Relaxed structures: P4/mbm Mo3B2(201) on Fm-3m GeTe(110)

1 cell of Mo3B2(201) on 2 of GeTe(110), with [010] along [001]; the film is strained by −1.1% and −3.3% in the plane and +1.4% along its normal. The learned potential PET-MAD placed the film on the substrate, for up to three pairs of terminations. DFT then relaxed up to 6 Å on each side of the interface, with the rest of the substrate held and the rest of the film rigid, and the same atoms of each slab alone.

The strained slab of P4/mbm Mo3B2(201) alone (24 B and 36 Mo atoms), relaxed in r2SCAN+rVV10:
60
Lattice="0 5.9447 0 -8.4071 0 0 0 0 25.6" pbc="T T F"
B -1.365 0.052 6.897
B -5.569 4.391 6.897
Mo -7.807 4.863 7.163
Mo -3.604 5.525 7.163
Mo -5.926 0.73 7.291
Mo -1.723 3.713 7.291
B -2.252 1.412 7.474
B -6.455 3.03 7.475
Mo -8.38 1.719 7.697
Mo -4.176 2.723 7.697
B -7.513 0.091 9.051
B -3.309 4.351 9.051
Mo -5.584 4.781 9.236
Mo -1.381 5.606 9.236
Mo -3.738 0.734 9.477
Mo -7.942 3.708 9.476
Mo -6.175 1.76 9.831
Mo -1.971 2.683 9.831
B -0.028 1.398 9.979
B -4.232 3.045 9.979
B -5.303 0.081 11.207
B -1.1 4.362 11.206
Mo -3.369 4.737 11.382
Mo -7.573 5.65 11.381
Mo -1.559 0.736 11.711
Mo -5.763 3.706 11.71
Mo -3.955 1.763 12.045
Mo -8.16 2.683 12.045
B -6.208 1.401 12.195
B -2.004 3.04 12.196
B -3.107 0.068 13.409
B -7.308 4.375 13.407
Mo -1.151 4.732 13.558
Mo -5.361 5.652 13.558
Mo -7.755 0.733 13.89
Mo -3.549 3.707 13.889
Mo -1.746 1.757 14.23
Mo -5.95 2.686 14.232
B -4.007 1.389 14.393
B -8.209 3.051 14.393
B -0.893 0.064 15.614
B -5.094 4.376 15.614
Mo -7.352 4.743 15.765
Mo -3.148 5.644 15.761
Mo -5.553 0.735 16.129
Mo -1.349 3.704 16.127
Mo -7.926 1.783 16.379
Mo -3.722 2.657 16.378
B -1.796 1.38 16.549
B -5.999 3.059 16.551
Mo -5.127 4.669 17.883
Mo -0.925 5.716 17.883
B -7.07 0.06 18.055
B -2.867 4.384 18.06
Mo -3.368 0.759 18.262
Mo -7.571 3.681 18.262
Mo -5.704 1.873 18.444
Mo -1.501 2.569 18.444
B -7.946 1.433 18.701
B -3.741 3.006 18.701
